Relaxed surfaces of Zn2Ti3O8 (P-1)

Miller indices refer to the conventional cell with roughly a = 11.6 Å, b = 5.1 Å, c = 5.6 Å, alpha = 62.2°, beta = 73.4°, gamma = 90.0°. A slab's termination, or an adsorbate's site, needn't be the most stable one. Unless it was free, the lattice is the bulk crystal's, which may come from another functional.

A (001) slab (48 O, 18 Ti and 12 Zn atoms), relaxed in r2SCAN:
78
Lattice="5.0757 0 0 -0.0197 11.6949 0 0 0 28.11" pbc="T T F"
Zn 3.861 7.876 8.022
Zn 1.321 0.497 8.073
O 4.534 0.56 8.299
O 2.259 2.089 8.323
O 4.705 6.219 8.251
O 2.012 7.874 8.266
O 4.837 9.433 8.326
O 2.212 10.582 8.349
O 2.205 4.916 8.392
O 4.722 3.433 8.488
Ti 1.298 6.4 9.079
Ti 3.855 10.746 9.188
Ti 1.317 3.364 9.275
Ti 3.856 4.932 9.53
Ti 3.886 1.939 9.588
Ti 1.322 9.302 9.644
O 0.489 2.035 10.423
O 2.996 3.434 10.393
O 0.478 5.004 10.385
O 0.605 7.741 10.438
O 3.158 0.467 10.525
O 2.902 6.276 10.473
O 3.016 9.398 10.511
O 0.376 10.654 10.528
Zn 3.892 7.751 11.386
Zn 1.362 0.62 11.473
Zn 1.389 6.095 11.991
Zn 3.911 10.607 12.116
O 4.654 6.253 12.899
O 2.37 7.724 12.936
O 4.927 0.41 12.965
O 2.223 4.61 12.985
O 4.778 8.951 12.966
O 2.086 10.633 12.993
O 2.262 1.705 13.093
O 4.817 3.252 13.06
Ti 3.91 4.778 13.718
Ti 1.398 9.062 13.757
Ti 3.96 1.694 13.923
Ti 1.401 3.319 14.187
Ti 1.45 0.234 14.392
Ti 3.943 7.645 14.353
O 0.543 1.761 15.05
O 3.099 3.307 15.017
O 3.138 0.402 15.125
O 0.434 4.602 15.145
O 3.255 6.074 15.116
O 0.563 7.756 15.144
O 2.971 8.983 15.174
O 0.687 10.454 15.211
Zn 1.43 6.1 15.994
Zn 3.952 10.612 16.119
Zn 3.998 4.392 16.637
Zn 1.449 8.956 16.724
O 2.202 4.545 17.585
O 4.964 6.053 17.582
O 2.325 7.309 17.599
O 2.439 10.431 17.637
O 4.883 0.008 17.725
O 2.365 1.579 17.717
O 4.871 2.977 17.687
O 4.735 8.966 17.672
Ti 1.475 3.073 18.522
Ti 4.019 7.405 18.466
Ti 1.504 0.08 18.579
Ti 4.044 1.649 18.835
Ti 1.486 5.961 18.922
Ti 4.043 10.307 19.031
O 0.639 1.579 19.622
O 3.156 0.096 19.718
O 3.102 2.923 19.787
O 0.827 4.452 19.811
O 3.129 6.125 19.761
O 0.504 7.274 19.784
O 3.329 8.833 19.844
O 0.636 10.488 19.859
Zn 4.04 4.515 20.037
Zn 1.479 8.831 20.087

A (10-1) slab (48 O, 18 Ti and 12 Zn atoms), relaxed in r2SCAN with the first 29 atoms held:
78
Lattice="5.0757 0 0 2.442 14.1489 0 0 0 27.2614" pbc="T T F"
O 4.726 1.979 11.726
O 5.485 10.126 11.809
Zn 3.855 6.498 12.125
Zn 6.361 8.281 12.059
O 2.2 3.451 12.193
O 2.812 11.265 12.237
Ti 3.904 0.164 12.471
Ti 1.342 1.69 12.525
O 4.687 4.766 12.567
O 5.607 12.651 12.766
O 2.043 6.342 13.02
O 0.521 0.078 13.218
Ti 3.867 3.154 13.26
Ti 1.304 4.68 13.314
O 4.838 7.729 13.549
O 3.008 1.393 13.593
Zn 6.365 10.713 13.726
Zn 3.796 12.495 13.66
O 2.165 8.867 13.977
O 5.558 2.866 14.059
O 2.897 4.049 14.598
O 4.539 10.446 14.561
Ti 1.329 7.187 14.848
Ti 3.859 8.705 14.775
O 2.291 11.843 15.025
O 5.726 5.446 15.062
O 3.023 7.025 15.646
O 4.706 13.026 15.564
Zn 3.9 5.179 15.897
O 4.899 3.637 7.379
O 2.107 4.954 7.962
O 4.669 6.397 8.337
Ti 3.855 4.573 8.486
Ti 1.172 3.12 8.595
O 2.117 7.723 8.648
O 0.657 1.371 9.001
Zn 6.359 9.373 8.989
O 2.986 2.933 9.128
O 4.492 9.325 9.197
Ti 1.332 6.068 9.371
Ti 3.834 7.621 9.476
O 2.186 10.841 9.739
O 5.435 4.285 9.759
Zn 3.985 1.547 9.93
Zn 3.71 13.834 9.991
O 4.61 12.064 10.18
O 2.929 5.909 10.279
O 5.372 7.093 10.729
O 6.954 13.578 10.693
Ti 3.749 10.304 10.944
Ti 6.257 11.824 10.957
O 2.342 0.815 11.198
O 3.069 8.56 11.187
Zn 1.366 3.394 15.953
O 5.407 8.168 16.047
O 4.811 0.389 16.114
Ti 3.937 11.263 16.332
Ti 6.438 12.839 16.37
O 2.263 1.74 16.512
O 3.239 9.531 16.69
O 4.658 3.319 16.914
O 5.6 11.072 17.12
Ti 1.434 0.105 17.195
O 2.32 4.811 17.338
Zn 6.437 9.315 17.309
Ti 3.932 1.642 17.376
Zn 3.684 7.623 17.497
O 3.005 12.45 17.456
O 4.713 6.015 17.843
O 5.534 13.92 17.882
O 1.897 7.652 18.34
O 0.497 1.093 18.475
Ti 1.453 5.841 18.575
Ti 3.882 4.382 18.736
O 3.233 2.596 18.972
Zn 1.348 2.618 19.194
O 5.558 4.268 19.507
O 2.825 5.381 19.772
